Relaxed structures: In0.8125Ga0.1875As/AlAs0.125Sb0.875 on InAs(001)

Each layer is strained to the substrate's lattice, and an alloy is one quasirandom cell.

A superlattice of the two layers (Al24As28Ga5In19Sb20), relaxed in r2SCAN:
96
Lattice="8.6069 0 0 0 8.6069 0 0 0 36.0807" pbc="T T T"
Ga 4.296 4.248 0.627
In 4.324 0.066 0.669
In 0.004 4.316 0.703
In 8.575 8.591 0.82
As 2.27 4.278 2.075
As 6.338 4.375 2.118
As 2.196 0.014 2.218
As 6.396 8.517 2.308
In 2.212 6.408 3.641
Ga 6.382 6.397 3.637
In 2.199 2.191 3.683
In 6.412 2.196 3.668
As 8.503 6.429 4.99
As 8.605 2.158 5.121
As 4.397 6.345 5.159
As 4.31 2.249 5.252
Ga 4.324 4.315 6.618
In 8.589 4.327 6.593
In 4.323 8.58 6.621
In 8.584 8.568 6.593
As 2.25 4.317 8.005
As 6.359 4.303 8.034
As 2.157 8.594 8.125
As 6.45 8.602 8.156
In 2.197 2.196 9.614
In 6.419 2.193 9.617
In 2.197 6.411 9.61
In 6.414 6.41 9.613
As 8.599 2.176 11.094
As -0.001 6.426 11.063
As 4.323 2.257 11.23
As 4.309 6.35 11.201
Ga 4.332 4.326 12.65
In 8.577 4.321 12.629
In 4.324 8.587 12.628
In 8.584 8.585 12.571
As 2.244 4.309 14.003
As 6.366 4.399 14.14
As 2.134 8.601 14.07
As 6.47 8.503 14.162
In 2.17 2.17 15.536
In 6.442 2.138 15.581
In 2.153 6.436 15.558
Ga 6.443 6.464 15.595
As 4.377 6.479 17.027
As 8.527 6.455 17.042
As 0.023 2.147 17.08
As 4.284 2.128 17.107
Al 4.317 4.321 18.312
Al 8.593 4.294 18.347
Al 0.08 0.01 18.402
Al 4.228 8.592 18.4
As 2.167 0.007 19.83
Sb 6.446 0.022 19.876
Sb 2.17 4.31 19.854
Sb 6.435 4.276 19.891
Al 2.247 2.053 21.331
Al 2.159 6.571 21.274
Al 6.454 6.46 21.379
Al 6.343 2.141 21.47
Sb 0.025 2.136 22.857
As 4.264 2.13 22.861
Sb 0.029 6.474 22.874
Sb 4.278 6.472 22.88
Al 4.296 0.107 24.337
Al 4.281 4.193 24.316
Al 0.004 0.009 24.43
Al 0.019 4.298 24.404
Sb 2.174 0.017 25.94
Sb 6.431 0.02 25.932
Sb 2.172 4.289 25.942
Sb 6.435 4.288 25.934
Al 6.459 2.137 27.522
Al 2.151 2.151 27.503
Al 2.166 6.459 27.484
Al 6.441 6.476 27.502
Sb 0.018 2.124 29.071
Sb 4.289 2.134 29.059
Sb 0.017 6.489 29.078
Sb 4.287 6.483 29.067
Al 0.009 4.288 30.591
Al 4.297 4.304 30.57
Al 0.111 0.025 30.715
Al 4.2 0.011 30.661
Sb 6.422 0.032 32.141
Sb 2.167 4.282 32.139
Sb 6.443 4.275 32.121
As 2.194 0.045 32.156
Al 2.177 6.563 33.536
Al 6.444 6.449 33.626
Al 2.272 2.073 33.683
Al 6.322 2.161 33.742
Sb 8.603 2.109 35.112
Sb 4.286 6.39 35.141
Sb 0.03 6.499 35.078
As 4.294 2.225 35.187
